Relaxed surfaces of GaInW3O12 (P213)

Miller indices refer to the conventional cell with roughly a = 10.8 Å. A slab's termination, or an adsorbate's site, needn't be the most stable one. Unless it was free, the lattice is the bulk crystal's, which may come from another functional.

A (210) slab (12 Ga, 12 In, 144 O and 36 W atoms), relaxed in PBEsol with the first 112 atoms held:
204
Lattice="10.7549 0 0 0 24.0487 0 0 0 31.4265" pbc="T T F"
O 10.219 23.385 11.649
In 1.235 0.552 11.651
Ga 1.748 19.179 11.685
O 5.906 19.914 11.746
W 7.592 5.632 11.849
O 5.018 13.926 11.798
O 3 1.67 11.882
W 5.69 9.949 11.87
W 8.54 23.785 12.084
W 4.164 2.968 12.173
O 10.607 15.481 12.18
O 5.914 5.739 12.43
W 6.591 14.145 12.597
O 9.62 8.661 12.71
O 1.135 20.778 12.663
O 3.002 12.311 12.763
O 3.338 19.075 12.847
O 0.5 18.218 12.868
O 0.148 1.833 12.992
O 7.158 12.57 13.201
W 5.065 19.334 13.19
O 8.624 5.4 13.267
O 3.246 6.624 13.35
W 10.443 16.74 13.427
O 1.781 23.503 13.416
O 5.525 10.191 13.625
O 5.878 17.855 13.749
O 8.715 16.998 13.77
O 4.242 3.364 13.907
O 8.379 23.762 13.854
O 6.513 15.295 13.954
W 1.213 21.928 14.02
O 0.536 6.286 14.186
W 9.542 9.056 14.443
O 5.229 20.592 14.437
W 3.163 12.288 14.533
W 0.312 2.076 14.747
O 8.377 10.355 14.734
W 2.215 6.393 14.768
O 10.395 22.147 14.819
O 0.529 16.159 14.87
Ga 7.125 16.894 14.932
In 6.613 11.472 14.965
O 4.841 12.688 14.968
O 10.226 3.578 15.149
O 0.36 9.563 15.098
O 2.04 2.195 15.159
In 9.52 5.558 15.161
O 2.741 10.708 15.236
O 2.131 13.56 15.199
O 2.378 21.382 15.233
O 8.974 7.628 15.341
O 10.254 0.741 15.594
O 2.637 4.883 15.61
O 7.753 18.63 15.615
Ga 9.007 23.267 15.654
O 4.877 1.664 15.832
Ga 3.629 3.187 15.773
O 2.376 7.823 15.811
O 8.014 21.571 15.817
O 3.596 18.825 16.085
O 7.755 5.072 16.194
O 7.509 12.893 16.228
O 8.118 15.746 16.191
O 7.417 0.21 16.268
O 5.737 16.89 16.328
In 4.142 20.896 16.266
O 4.849 22.875 16.278
Ga 1.748 9.56 16.495
O 10.219 13.765 16.459
In 1.235 14.982 16.461
O 5.018 4.306 16.608
O 5.906 10.294 16.556
W 5.69 0.329 16.68
O 3 16.099 16.692
W 7.592 20.061 16.659
W 8.54 14.166 16.893
O 10.607 5.861 16.989
W 4.164 17.398 16.983
O 5.914 20.168 17.24
W 6.591 4.525 17.407
O 1.135 11.159 17.473
O 9.62 23.09 17.52
O 3.002 2.692 17.572
O 0.5 8.599 17.677
O 3.338 9.456 17.657
O 0.148 16.262 17.801
O 7.158 2.951 18.011
W 5.065 9.714 17.999
O 8.624 19.829 18.076
W 10.443 7.12 18.237
O 1.781 13.883 18.226
O 3.246 21.053 18.16
O 5.525 0.572 18.435
O 8.715 7.378 18.579
O 5.878 8.235 18.559
O 8.379 14.143 18.664
O 4.242 17.793 18.717
O 6.513 5.675 18.763
W 1.213 12.309 18.829
O 0.536 20.715 18.996
O 5.229 10.973 19.247
W 3.163 2.668 19.343
W 9.542 23.485 19.253
O 8.377 0.735 19.544
O 10.395 12.528 19.628
W 0.312 16.505 19.557
W 2.215 20.822 19.578
O 0.529 6.54 19.68
Ga 7.125 7.274 19.741
In 6.613 1.853 19.775
O 4.841 3.069 19.777
O 10.597 2.271 7.268
O 1.214 7.513 7.718
O 9.997 18.494 7.928
O 0.244 11.661 7.969
O 2.4 21.858 8.135
O 3.194 16.451 8.419
W 10.081 2.41 8.898
O 8.208 1.983 8.993
O 0.559 15.785 9.241
O 10.291 4.05 9.399
W 1.2 7.943 9.37
O 4.988 21.911 9.44
O 1.437 9.691 9.487
W 9.499 18.676 9.547
O 8.121 19.909 9.575
W 0.399 11.606 9.662
W 3.144 21.837 9.67
W 2.251 16.08 9.797
O 0.37 1.368 9.972
O 10.267 7.728 10.029
O 2.119 12.062 10.16
O 10.28 13.136 10.169
O 8.961 17.059 10.173
In 6.627 21.057 10.183
O 2.523 7.03 10.269
In 9.668 15.072 10.343
O 9.875 10.477 10.41
Ga 7.334 2.507 10.457
O 0.137 19.263 10.489
O 2.74 20.302 10.486
O 2.906 14.58 10.573
O 2.505 23.199 10.638
O 7.659 4.296 10.661
Ga 9.1 8.893 10.916
O 2.287 17.494 10.92
O 4.864 11.291 11.027
Ga 3.515 12.867 11.047
O 7.94 7.163 11.054
O 3.616 4.419 11.315
O 7.386 9.781 11.344
O 7.429 22.655 11.265
O 5.698 2.442 11.358
O 7.784 14.655 11.383
In 4.047 6.506 11.476
O 4.9 8.408 11.457
O 8.199 1.442 11.706
O 2.821 0.962 19.72
O 2.406 11.799 20.043
O 10.277 18.045 19.97
In 9.424 19.948 19.95
O 2.008 16.673 20.082
O 8.994 22.035 20.112
O 0.32 24.012 20.069
O 2.051 3.799 20.161
Ga 8.893 13.587 20.38
O 10.241 15.162 20.4
O 2.562 19.29 20.372
O 7.664 8.959 20.507
Ga 3.723 17.561 20.511
O 7.882 3.254 20.789
O 2.282 22.157 20.766
O 8.118 6.151 20.94
O 5.515 7.191 20.937
O 8.284 11.873 20.854
O 4.497 15.977 21.017
Ga 1.956 23.947 20.97
In 4.29 11.382 21.084
In 1.25 5.397 21.244
O 7.9 19.424 21.158
O 3.584 9.394 21.254
O 4.903 13.318 21.258
O 7.496 14.392 21.267
O 4.89 18.726 21.398
O 5.748 1.037 21.454
W 7.629 10.374 21.63
W 8.522 4.616 21.757
W 5.776 14.847 21.764
O 2.743 6.544 21.852
W 4.122 7.778 21.879
O 6.815 16.762 21.939
O 10.366 4.542 21.986
O 4.913 22.403 22.027
W 6.577 18.51 22.056
O 5.937 10.669 22.186
O 2.831 0.422 22.433
W 4.703 24.043 22.529
O 8.571 10.003 23.008
O 7.777 4.595 23.292
O 4.62 7.96 23.499
O 5.622 14.793 23.458
O 6.591 18.941 23.708
O 5.219 0.134 24.158

A (110) slab (8 Ga, 8 In, 96 O and 24 W atoms), relaxed in PBEsol with the first 86 atoms held:
136
Lattice="10.7549 0 0 0 15.2097 0 0 0 32.6131" pbc="T T F"
O 5.229 0.88 11.589
W 10.443 12.116 11.849
O 5.878 13.275 11.802
Ga 9.007 3.802 11.897
W 6.591 9.392 11.882
O 2.378 1.881 12.094
O 8.715 12.469 12.092
O 7.417 4.938 12.166
W 5.69 5.181 12.519
O 8.014 2.245 12.588
O 4.849 3.628 12.613
O 3.002 7.704 12.619
O 6.513 10.911 12.805
O 7.158 8.089 12.953
In 4.142 1.747 13.227
Ga 7.125 12.738 13.227
O 7.753 14.601 13.327
O 0.529 12.021 13.402
O 9.62 4.225 13.723
O 3.596 14.935 13.711
W 7.592 1.079 13.864
O 5.525 5.966 14.108
W 3.163 8.242 14.306
O 5.914 1.364 14.382
O 2.131 9.66 14.535
O 4.841 8.76 14.591
O 5.737 13.176 14.554
O 8.118 12.047 14.785
O 3.246 2.495 14.975
In 6.613 7.605 14.974
W 4.164 13.864 15.014
O 8.377 6.472 15.108
O 3 12.54 15.149
W 9.542 5.148 15.243
O 8.624 1.307 15.283
In 1.235 11.407 15.283
O 2.741 6.965 15.472
O 0.36 5.836 15.704
O 7.509 9.352 15.722
O 10.219 10.253 15.666
O 0.536 2.438 15.875
W 8.54 10.77 15.951
O 0.148 13.046 16.15
W 2.215 2.724 16.393
O 8.974 4.077 16.546
O 4.242 14.788 16.534
O 2.376 4.411 16.931
O 5.906 6.991 16.856
In 9.52 2.056 17.03
Ga 1.748 6.274 17.03
O 1.781 10.923 17.305
O 1.135 8.101 17.452
O 10.226 0.174 17.644
O 8.379 11.308 17.638
O 2.637 1.557 17.669
W 0.312 13.831 17.738
O 2.04 14.074 18.092
O 7.755 1.922 18.163
O 3.338 6.543 18.165
Ga 3.629 0 18.36
W 5.065 6.897 18.408
W 1.213 9.62 18.375
O 0.5 5.737 18.456
O 10.607 2.922 18.669
O 5.018 1.326 18.798
O 4.877 13.784 18.898
O 10.254 12.833 18.964
O 10.395 10.081 19.064
O 5.229 8.485 19.194
O 5.878 5.67 19.407
W 6.591 1.787 19.487
W 10.443 4.511 19.454
Ga 9.007 11.407 19.502
O 8.715 4.864 19.697
O 2.378 9.486 19.699
O 7.417 12.543 19.771
W 5.69 12.786 20.124
O 3.002 0.099 20.224
O 8.014 9.85 20.193
O 4.849 11.233 20.218
O 6.513 3.307 20.41
O 7.158 0.484 20.558
Ga 7.125 5.133 20.832
In 4.142 9.352 20.832
O 7.753 6.997 20.932
O 0.529 4.417 21.007
O 2.835 10.199 7.338
O 0.427 5.586 8.21
O 0.278 9.756 8.348
W 1.943 10.343 8.779
O 1.865 12.154 9.149
O 6.246 14.69 9.348
O 1.345 0.541 9.685
In 9.746 9.051 9.836
Ga 1.802 13.909 9.845
W 0.621 5.682 9.896
O 1.498 3.62 9.972
O 2.665 9.155 9.954
O 2.326 6.306 10.237
O 3.54 14.067 10.225
O 10.569 7.278 10.305
O 7.832 9.503 10.574
O 9.963 4.76 10.709
W 5.232 14.531 10.724
W 1.229 2.045 10.757
Ga 3.53 7.618 10.856
O 10.673 10.561 11.004
O 0.394 13.513 10.968
O 5.041 8.901 11.14
O 4.911 6.208 11.267
O 10.378 2.248 11.452
O 9.577 11.828 21.269
W 7.539 8.708 21.492
O 3.465 7.519 21.565
O 10.522 14.564 21.554
O 5.558 13.581 21.695
W 3.218 0.495 21.968
O 5.534 5.459 21.985
O 5.827 9.087 22.012
O 8.103 4.425 22.317
O 4.927 0.947 22.402
O 2.183 1.915 22.412
W 9.747 13.245 22.397
In 6.774 0.011 22.587
W 4.089 6.232 22.695
In 1.297 3.671 22.809
O 8.546 8.953 22.85
O 2.758 14.348 22.893
O 2.758 5.023 23.05
O 8.13 13.82 23.083
O 7.83 1.675 23.311
W 8.526 3.302 23.64
O 0.033 12.781 23.705
O 10.359 3.306 23.817
O 4.54 6.959 24.169
O 7.85 3.886 25.094

A (210) slab (12 Ga, 12 In, 144 O and 36 W atoms), relaxed in PBEsol with the first 128 atoms held:
204
Lattice="10.7549 0 0 0 24.0487 0 0 0 32.2932" pbc="T T F"
O 3.596 18.825 11.709
O 7.755 5.072 11.817
O 8.118 15.746 11.814
O 7.417 0.21 11.891
O 7.509 12.893 11.851
In 4.142 20.896 11.889
O 4.849 22.875 11.902
O 5.737 16.89 11.952
Ga 1.748 9.56 12.119
O 10.219 13.765 12.083
In 1.235 14.982 12.085
O 5.018 4.306 12.232
O 5.906 10.294 12.18
W 5.69 0.329 12.303
O 3 16.099 12.316
W 7.592 20.061 12.282
W 8.54 14.166 12.517
O 10.607 5.861 12.613
W 4.164 17.398 12.607
O 5.914 20.168 12.864
W 6.591 4.525 13.031
O 1.135 11.159 13.097
O 9.62 23.09 13.143
O 3.002 2.692 13.196
O 0.5 8.599 13.301
O 3.338 9.456 13.281
O 0.148 16.262 13.425
O 7.158 2.951 13.634
W 5.065 9.714 13.623
O 8.624 19.829 13.7
O 1.781 13.883 13.849
O 3.246 21.053 13.784
W 10.443 7.12 13.86
O 5.525 0.572 14.058
O 8.715 7.378 14.203
O 5.878 8.235 14.182
O 8.379 14.143 14.287
O 4.242 17.793 14.34
O 6.513 5.675 14.387
W 1.213 12.309 14.453
O 0.536 20.715 14.62
O 5.229 10.973 14.87
W 9.542 23.485 14.877
W 3.163 2.668 14.966
O 8.377 0.735 15.168
W 0.312 16.505 15.18
W 2.215 20.822 15.201
O 0.529 6.54 15.304
O 10.395 12.528 15.252
In 6.613 1.853 15.399
O 4.841 3.069 15.401
Ga 7.125 7.274 15.365
O 0.36 23.993 15.532
O 2.131 3.941 15.632
O 2.04 16.624 15.592
O 10.226 18.008 15.582
In 9.52 19.987 15.594
O 2.741 1.088 15.669
O 2.378 11.762 15.666
O 8.974 22.057 15.774
O 7.753 9.011 16.049
O 10.254 15.17 16.028
O 2.637 19.312 16.043
Ga 9.007 13.647 16.087
O 8.014 11.951 16.25
Ga 3.629 17.616 16.206
O 2.376 22.252 16.245
O 4.877 16.093 16.265
O 3.596 9.206 16.519
O 8.118 6.126 16.624
O 7.755 19.501 16.627
O 7.509 3.274 16.661
In 4.142 11.277 16.699
O 4.849 13.256 16.711
O 7.417 14.639 16.701
O 5.737 7.271 16.762
O 10.219 4.146 16.892
In 1.235 5.362 16.894
Ga 1.748 23.989 16.928
O 5.906 0.675 16.989
O 5.018 18.735 17.041
O 3 6.48 17.126
W 7.592 10.441 17.092
W 5.69 14.759 17.113
W 8.54 4.547 17.327
W 4.164 7.778 17.416
O 10.607 20.291 17.423
O 5.914 10.548 17.673
W 6.591 18.955 17.84
O 1.135 1.539 17.906
O 9.62 13.47 17.953
O 3.002 17.121 18.006
O 0.5 23.028 18.111
O 3.338 23.885 18.09
O 0.148 6.643 18.235
W 5.065 0.095 18.433
O 7.158 17.38 18.444
O 8.624 10.21 18.51
O 3.246 11.434 18.593
O 1.781 4.264 18.659
W 10.443 21.549 18.67
O 5.525 15.001 18.868
O 8.715 21.808 19.013
O 5.878 22.664 18.992
O 8.379 4.523 19.097
O 4.242 8.173 19.15
O 6.513 20.104 19.197
W 1.213 2.689 19.263
O 0.536 11.095 19.43
O 5.229 1.353 19.68
W 9.542 13.866 19.687
W 3.163 17.097 19.776
W 0.312 6.885 19.99
W 2.215 11.202 20.011
O 8.377 15.164 19.977
O 10.395 2.908 20.062
O 0.529 20.969 20.113
In 6.613 16.282 20.209
O 4.841 17.498 20.211
Ga 7.125 21.704 20.175
O 0.36 14.373 20.341
O 2.04 7.004 20.402
O 10.226 8.388 20.392
In 9.52 10.367 20.404
O 2.131 18.37 20.442
O 2.378 2.143 20.476
O 2.741 15.518 20.479
O 8.974 12.438 20.584
O 5.983 19.699 7.461
O 1.383 21.907 8.288
O 0.233 2.04 8.404
O 10.005 8.893 8.371
O 2.601 12.111 8.47
O 3.874 18.392 8.722
O 3.198 6.754 8.845
W 5.497 18.935 8.918
O 6.596 17.381 9.213
O 0.556 6.188 9.706
W 1.226 22.419 9.912
O 1.456 0.134 9.998
W 9.501 9.083 9.987
O 8.112 10.325 9.977
W 0.405 1.987 10.095
W 3.118 12.329 10.076
O 4.968 12.442 10.074
W 2.254 6.471 10.242
O 5.561 20.14 10.32
O 10.248 22.19 10.434
O 2.119 2.525 10.555
O 10.266 3.52 10.604
O 8.982 7.473 10.618
In 6.61 11.426 10.632
O 2.239 13.785 10.749
O 9.856 0.879 10.836
In 9.658 5.44 10.786
Ga 7.206 17.102 10.848
O 0.14 9.694 10.921
O 2.702 10.865 10.976
O 2.406 21.531 10.972
O 2.888 5.006 11.083
O 2.329 7.959 11.286
O 8.105 18.611 11.307
Ga 9.087 23.34 11.354
O 4.875 1.691 11.46
Ga 3.526 3.243 11.482
O 7.992 21.608 11.551
O 2.615 9.655 20.742
Ga 8.903 3.971 20.811
O 10.253 5.524 20.833
Ga 3.71 7.923 20.939
O 2.727 12.653 20.986
O 7.707 23.304 21.007
O 8.265 2.209 21.21
O 7.784 9.733 21.321
O 8.079 20.398 21.317
Ga 1.829 14.161 21.445
O 5.518 21.569 21.373
In 4.28 1.775 21.508
O 4.479 6.336 21.458
O 7.617 17.478 21.544
O 4.889 3.694 21.689
O 7.497 4.69 21.738
In 1.233 19.837 21.661
O 3.604 23.791 21.675
O 4.87 9.074 21.859
O 0.183 11.123 21.973
W 7.632 0.744 22.051
W 5.782 5.228 22.198
O 10.346 18.821 22.219
W 8.496 18.934 22.217
O 6.833 7.08 22.295
O 2.735 20.938 22.316
W 4.124 22.18 22.306
W 6.603 8.844 22.381
O 5.934 1.026 22.588
O 1.218 13.882 23.08
O 8.576 0.461 23.449
W 0.12 12.328 23.376
O 9.252 12.872 23.571
O 7.979 19.152 23.824
O 5.611 5.175 23.889
O 4.628 22.37 23.922
O 6.76 9.356 24.005
O 0.606 11.564 24.832

A (210) slab (20 Ga, 20 In, 240 O and 60 W atoms), relaxed in PBEsol with the first 128 atoms held:
340
Lattice="10.7549 0 0 0 24.0487 0 0 0 41.9126" pbc="T T F"
O 3.596 9.206 16.519
O 8.118 6.126 16.624
O 7.755 19.501 16.627
O 7.509 3.274 16.661
In 4.142 11.277 16.699
O 4.849 13.256 16.711
O 7.417 14.639 16.701
O 5.737 7.271 16.762
O 10.219 4.146 16.892
In 1.235 5.362 16.894
Ga 1.748 23.989 16.928
O 5.906 0.675 16.989
O 5.018 18.735 17.041
O 3 6.48 17.126
W 7.592 10.441 17.092
W 5.69 14.759 17.113
W 8.54 4.547 17.327
W 4.164 7.778 17.416
O 10.607 20.291 17.423
O 5.914 10.548 17.673
W 6.591 18.955 17.84
O 1.135 1.539 17.906
O 9.62 13.47 17.953
O 3.002 17.121 18.006
O 0.5 23.028 18.111
O 3.338 23.885 18.09
O 0.148 6.643 18.235
W 5.065 0.095 18.433
O 7.158 17.38 18.444
O 8.624 10.21 18.51
O 3.246 11.434 18.593
O 1.781 4.264 18.659
W 10.443 21.549 18.67
O 5.525 15.001 18.868
O 8.715 21.808 19.013
O 5.878 22.664 18.992
O 8.379 4.523 19.097
O 4.242 8.173 19.15
O 6.513 20.104 19.197
W 1.213 2.689 19.263
O 0.536 11.095 19.43
O 5.229 1.353 19.68
W 9.542 13.866 19.687
W 3.163 17.097 19.776
W 0.312 6.885 19.99
W 2.215 11.202 20.011
O 8.377 15.164 19.977
O 10.395 2.908 20.062
O 0.529 20.969 20.113
In 6.613 16.282 20.209
O 4.841 17.498 20.211
Ga 7.125 21.704 20.175
O 0.36 14.373 20.341
O 2.04 7.004 20.402
O 10.226 8.388 20.392
In 9.52 10.367 20.404
O 2.131 18.37 20.442
O 2.378 2.143 20.476
O 2.741 15.518 20.479
O 8.974 12.438 20.584
O 10.254 5.55 20.837
Ga 9.007 4.028 20.897
O 2.637 9.692 20.853
O 7.753 23.44 20.858
Ga 3.629 7.996 21.016
O 8.014 2.332 21.06
O 4.877 6.474 21.075
O 2.376 12.633 21.054
O 3.596 23.635 21.329
O 7.755 9.882 21.437
O 8.118 20.555 21.434
In 4.142 1.657 21.509
O 4.849 3.636 21.521
O 7.417 5.02 21.511
O 7.509 17.703 21.471
O 5.737 21.7 21.571
Ga 1.748 14.369 21.738
O 10.219 18.575 21.702
In 1.235 19.791 21.704
O 5.906 15.104 21.799
W 7.592 0.822 21.902
W 5.69 5.139 21.923
O 5.018 9.116 21.851
O 3 20.909 21.935
W 8.54 18.976 22.136
O 10.607 10.671 22.233
W 4.164 22.207 22.226
O 5.914 0.929 22.483
W 6.591 9.335 22.65
O 1.135 15.969 22.716
O 9.62 3.851 22.763
O 3.002 7.501 22.816
O 0.5 13.409 22.92
O 3.338 14.266 22.9
O 0.148 21.072 23.044
W 5.065 14.524 23.243
O 8.624 0.591 23.319
O 7.158 7.761 23.254
O 3.246 1.814 23.403
W 10.443 11.93 23.48
O 1.781 18.693 23.469
O 5.525 5.382 23.678
O 8.715 12.188 23.822
O 5.878 13.045 23.802
O 8.379 18.952 23.907
O 6.513 10.485 24.006
O 4.242 22.603 23.96
W 1.213 17.118 24.072
O 0.536 1.476 24.239
W 9.542 4.246 24.496
O 5.229 15.782 24.49
W 3.163 7.478 24.586
W 2.215 1.583 24.821
O 8.377 5.545 24.787
W 0.312 21.314 24.8
O 0.529 11.349 24.923
O 10.395 17.338 24.871
In 6.613 6.662 25.018
O 4.841 7.879 25.02
Ga 7.125 12.084 24.984
In 9.52 0.748 25.214
O 0.36 4.754 25.151
O 2.04 21.434 25.212
O 10.226 22.817 25.201
O 2.741 5.898 25.289
O 2.131 8.751 25.251
O 2.378 16.572 25.286
O 8.974 2.818 25.394
O 4.793 19.345 8.008
O 7.529 19.828 8.172
O 10.142 8.897 8.338
O 1.146 21.937 8.256
O 0.264 2.021 8.384
O 2.467 12.006 8.479
O 3.343 6.729 8.941
W 6.168 19.227 9.023
O 6.441 17.408 9.489
O 0.675 6.066 9.652
O 8.056 10.166 9.849
W 9.51 9.026 9.915
O 4.975 12.189 9.887
W 1.24 22.414 9.895
O 1.514 0.123 9.972
W 3.138 12.147 10.038
W 0.443 1.971 10.076
W 2.324 6.42 10.28
O 2.129 2.557 10.547
O 9.036 7.388 10.485
O 10.282 3.483 10.598
In 6.621 11.298 10.611
O 5.915 20.256 10.577
O 2.542 21.46 10.745
O 10.365 22.184 10.665
In 9.762 5.41 10.76
O 2.467 13.648 10.808
O 9.93 0.863 10.85
O 0.037 9.682 10.982
O 2.655 10.734 10.995
Ga 7.181 17.144 11.097
O 4.811 1.795 11.231
O 2.969 5.012 11.213
O 2.238 7.909 11.306
Ga 9.107 23.378 11.406
O 7.371 0.34 11.505
Ga 3.526 3.235 11.521
O 7.997 18.714 11.532
O 7.651 12.824 11.591
O 8.201 15.673 11.577
O 7.929 21.831 11.56
O 7.873 5.061 11.723
O 3.705 18.822 11.732
In 4.223 20.959 11.764
O 4.871 22.984 11.755
O 10.352 13.76 11.924
W 5.69 0.469 12.059
Ga 1.62 9.504 12.094
O 5.774 10.222 12.126
In 1.467 14.738 12.214
O 5.154 4.176 12.267
W 8.65 14.102 12.324
O 2.979 16.137 12.266
O 5.798 16.848 12.312
W 7.451 20.296 12.307
O 10.641 5.911 12.637
W 4.134 17.419 12.685
W 6.734 4.533 12.98
O 5.853 20.375 13.1
O 2.958 2.646 13.242
O 1.108 11.146 13.195
O 3.256 9.365 13.318
O 0.243 16.125 13.291
O 9.552 23.322 13.268
O 0.501 8.622 13.421
W 4.964 9.683 13.627
O 7.357 3.03 13.698
O 3.205 21.012 13.709
O 5.651 0.721 13.83
O 8.48 20.208 13.751
W 10.433 7.131 13.905
O 1.909 13.786 14.01
O 8.415 14.065 14.068
O 8.698 7.421 14.193
O 5.823 8.259 14.232
O 6.57 5.722 14.307
O 4.07 17.825 14.401
W 1.198 12.239 14.573
O 0.524 20.723 14.595
O 5.11 11.01 14.81
W 3.175 2.666 15.006
W 9.542 23.593 15.018
W 0.246 16.509 15.051
W 2.211 20.838 15.151
O 10.346 12.561 15.264
O 10.137 18.031 15.291
O 8.379 0.805 15.416
In 6.6 1.881 15.359
O 4.854 3.094 15.404
O 0.485 6.542 15.361
Ga 7.123 7.253 15.358
O 0.386 0.077 15.569
O 1.918 16.658 15.618
In 9.499 20.056 15.565
O 2.806 1.085 15.716
O 2.135 3.93 15.667
O 2.262 11.631 15.84
O 10.128 15.22 15.917
O 9.062 22.131 15.913
O 7.739 9.017 16.049
Ga 8.977 13.644 16.102
O 2.609 19.352 16.069
O 7.985 11.96 16.232
O 2.37 22.294 16.165
O 4.853 16.087 16.277
Ga 3.569 17.667 16.257
O 10.23 19.986 25.636
O 2.608 0.064 25.681
O 7.748 13.779 25.747
Ga 8.947 18.406 25.655
O 7.987 16.721 25.843
Ga 3.599 22.429 25.811
O 2.361 3.007 25.863
O 3.685 13.942 26
O 4.75 20.853 25.996
O 7.639 0.393 26.073
O 7.512 8.094 26.246
O 8.184 10.939 26.196
O 5.763 11.948 26.344
In 4.122 16.017 26.347
O 7.296 19.415 26.295
O 10.232 8.93 26.509
O 3.002 11.22 26.496
Ga 1.746 4.772 26.555
O 5.863 5.482 26.552
In 1.222 10.143 26.553
O 4.759 18.042 26.622
O 4.969 23.512 26.649
W 7.589 15.235 26.761
W 8.552 9.358 26.907
W 4.164 12.48 26.894
W 5.624 19.564 26.862
O 10.487 1.014 27.103
O 5.901 15.35 27.318
W 6.575 23.834 27.339
O 9.448 18.248 27.512
O 1.192 6.302 27.606
O 0.446 3.765 27.68
O 3.321 4.603 27.72
O 3.038 22.008 27.844
O 7.287 22.287 27.902
W 5.056 4.894 28.008
O 0.273 11.303 28.083
O 1.98 8.994 28.215
O 8.582 15.061 28.203
O 3.103 15.865 28.162
W 10.342 2.342 28.286
O 5.878 3.402 28.491
O 8.634 2.659 28.595
O 4.174 12.751 28.645
O 5.621 19.948 28.622
O 6.486 0.879 28.717
O 8.336 9.379 28.671
O 0.475 15.698 28.812
W 1.356 7.491 28.932
W 9.512 18.654 29.228
O 5.264 6.113 29.275
O 10.532 7.848 29.646
W 2.073 15.777 29.605
O 0.421 19.225 29.6
O 8.356 19.936 29.646
W 3.273 21.971 29.589
In 6.845 21.335 29.698
O 0.397 1.803 29.786
Ga 6.998 2.521 29.818
W 0.312 11.555 29.853
O 4.975 22.313 29.989
In 9.6 15.114 30.148
O 2.495 6.964 30.19
O 10.249 13.089 30.158
O 9.083 17.251 30.18
O 2.824 20.4 30.336
O 2.274 23.249 30.322
Ga 8.903 8.79 30.392
O 1.993 11.685 30.408
O 2.551 14.242 30.352
O 2.62 17.359 30.381
Ga 3.73 12.695 30.507
O 7.615 4.116 30.606
O 8.347 7.012 30.7
O 10.188 10.23 30.681
Ga 1.804 18.929 30.816
O 8.032 1.291 30.917
O 5.414 2.342 30.93
O 4.552 11.162 31.062
O 7.844 22.425 31.105
In 4.385 6.614 31.153
O 4.988 13.889 31.248
O 7.92 14.613 31.168
In 1.244 0.727 31.302
O 4.905 8.541 31.315
O 0.537 15.817 31.336
O 3.659 4.636 31.427
O 7.506 9.467 31.365
W 7.701 5.604 31.633
W 5.821 10.053 31.837
O 6.892 11.901 31.94
W 8.515 23.926 31.875
W 4.133 2.998 31.998
W 6.618 13.659 32.018
O 10.352 23.884 32.025
O 2.679 1.858 32.064
O 6.052 5.958 32.26
O 1.063 18.665 32.424
W 0.79 16.846 32.89
O 8.72 5.296 32.972
O 7.845 0.019 33.434
O 5.642 10.003 33.529
O 4.765 3.127 33.574
O 6.523 14.136 33.656
O 2.152 16.245 33.741
O 10.171 16.728 33.905
